Relaxed structures: GaAs0.5Sb0.5/Al0.875Ga0.125As0.25Sb0.75 on AlAs0.4375Sb0.5625(001)

Each layer is strained to the substrate's lattice, and an alloy is one quasirandom cell.

Bulk GaAs0.5Sb0.5, strained in its (001) plane (8 As, 16 Ga and 8 Sb atoms), relaxed in r2SCAN+rVV10:
32
Lattice="8.4089 0 0 0 8.4089 0 0 0 11.6293" pbc="T T T"
Ga 8.303 4.095 0.732
Ga 8.396 0.09 0.83
Ga 4.335 4.205 0.833
Ga 4.204 0.012 0.93
As 2.066 0.036 2.235
As 6.333 0.025 2.236
Sb 2.082 4.186 2.221
As 6.352 4.174 2.241
Ga 6.319 2.09 3.634
Ga 6.403 6.312 3.552
Ga 1.99 6.419 3.634
Ga 2.097 2.007 3.717
As 4.235 2.058 5.027
As 8.384 2.076 5.033
Sb 4.223 6.327 5.047
As 8.373 6.343 5.034
Ga 8.396 4.205 6.34
Ga 8.32 0.013 6.439
Ga 4.203 4.074 6.435
Ga 4.315 0.106 6.535
As 6.349 0.045 7.932
Sb 2.064 4.163 7.944
Sb 6.331 4.178 7.946
Sb 2.082 0.033 7.953
Ga 6.311 6.43 9.335
Ga 6.411 1.998 9.448
Ga 2.107 6.302 9.448
Ga 1.979 2.097 9.562
Sb 8.376 6.328 10.944
Sb 4.231 2.076 10.953
As 8.363 2.061 10.965
Sb 4.246 6.344 10.954

Bulk Al0.875Ga0.125As0.25Sb0.75, strained in its (001) plane (14 Al, 4 As, 2 Ga and 12 Sb atoms), relaxed in r2SCAN+rVV10:
32
Lattice="8.4089 0 0 0 8.4089 0 0 0 12.2297" pbc="T T T"
Al 0.015 4.086 0.644
Al 4.192 4.205 0.74
Al 8.408 0.089 0.834
Al 4.208 0.014 0.932
As 2.081 0.02 2.249
As 6.329 0.02 2.254
Sb 2.078 4.191 2.276
Sb 6.331 4.194 2.275
Al 2.1 1.989 3.731
Al 2.085 6.427 3.712
Al 6.322 6.441 3.736
Al 6.307 1.977 3.756
Sb 0.015 2.047 5.323
Sb 4.187 2.05 5.325
Sb 0.013 6.366 5.328
Sb 4.188 6.368 5.332
Al 0.003 4.203 6.83
Al 4.2 4.19 6.859
Al 0.11 0.006 6.973
Ga 4.116 0.025 6.981
As 2.093 0.027 8.438
Sb 6.319 0.015 8.432
Sb 2.085 4.184 8.444
Sb 6.323 4.17 8.444
Al 2.097 6.429 9.869
Al 2.003 1.985 9.966
Ga 6.396 2.069 10.048
Al 6.304 6.316 9.972
As 0.019 2.032 11.488
Sb 4.19 2.049 11.486
Sb 0.024 6.35 11.498
Sb 4.175 6.371 11.498

A superlattice of the two layers (22 Al, 20 As, 26 Ga and 28 Sb atoms), relaxed in r2SCAN:
96
Lattice="8.4089 0 0 0 8.4089 0 0 0 35.7861" pbc="T T T"
Ga 4.304 4.224 0.72
Ga 8.321 4.185 0.704
Ga 8.397 0.025 0.853
Ga 4.212 8.395 0.862
As 2.088 0.013 2.218
As 6.315 0.006 2.221
Sb 2.096 4.204 2.194
As 6.324 4.197 2.168
Ga 6.376 6.303 3.543
Ga 6.311 2.102 3.588
Ga 2.012 6.415 3.64
Ga 2.102 2.008 3.681
As 4.236 2.065 5.014
As 8.381 2.079 5.003
As 8.369 6.339 5.015
Sb 4.225 6.324 5.073
Ga 8.396 4.203 6.333
Ga 8.317 0.014 6.429
Ga 4.204 4.068 6.45
Ga 4.316 0.116 6.543
As 6.351 0.049 7.945
Sb 2.077 0.038 7.967
Sb 2.06 4.161 7.956
Sb 6.337 4.176 7.957
Ga 6.311 6.429 9.356
Ga 6.412 2 9.472
Ga 2.105 6.301 9.471
Ga 1.978 2.102 9.588
Sb 4.232 2.08 10.989
As 8.361 2.065 10.995
Sb 4.247 6.339 10.988
Sb 8.373 6.324 10.978
Ga 8.296 4.09 12.412
Ga 8.4 0.094 12.491
Ga 4.34 4.204 12.52
Ga 4.202 0.011 12.598
As 2.06 0.039 13.911
As 6.34 0.028 13.902
Sb 2.075 4.18 13.9
As 6.355 4.169 13.953
Ga 6.416 6.337 15.25
Ga 6.318 2.061 15.35
Ga 1.977 6.417 15.309
Ga 2.096 2.005 15.412
Sb 4.214 6.347 16.712
As 4.223 2.033 16.753
As 8.393 2.053 16.775
As 8.384 6.359 16.762
Al 8.395 4.204 18.037
Al 4.217 4.093 18.095
Al 8.388 0.005 18.213
Al 4.225 0.082 18.278
As 2.089 0.012 19.6
As 6.32 0.015 19.644
Sb 2.089 4.199 19.624
Sb 6.318 4.199 19.679
Al 2.079 1.989 21.087
Al 6.325 1.973 21.144
Al 2.117 6.426 21.082
Al 6.293 6.445 21.134
Sb 0.022 2.047 22.721
Sb 4.178 2.05 22.69
Sb 0.021 6.366 22.69
Sb 4.183 6.366 22.746
Al 0.005 4.212 24.22
Al 4.2 4.178 24.255
Ga 4.113 0.037 24.376
Al 0.112 8.406 24.362
As 2.091 0.029 25.839
Sb 6.321 0.013 25.835
Sb 2.084 4.185 25.841
Sb 6.326 4.169 25.845
Al 2.098 6.429 27.272
Al 2.005 1.988 27.37
Al 6.303 6.314 27.386
Ga 6.401 2.067 27.46
As 0.029 2.033 28.904
Sb 4.186 2.052 28.904
Sb 0.031 6.35 28.914
Sb 4.168 6.37 28.913
Al 0.029 4.084 30.297
Al 4.179 4.208 30.398
Al 0.012 0.092 30.486
Al 4.199 0.012 30.583
As 2.084 0.024 31.938
As 6.331 0.023 31.888
Sb 6.335 4.194 31.908
Sb 2.075 4.189 31.964
Al 2.112 1.99 33.443
Al 6.296 1.98 33.388
Al 2.075 6.427 33.412
Al 6.339 6.442 33.363
Sb 8.386 2.047 34.983
Sb 4.227 2.051 35.024
Sb 4.228 6.365 34.966
Sb 8.39 6.366 35.02
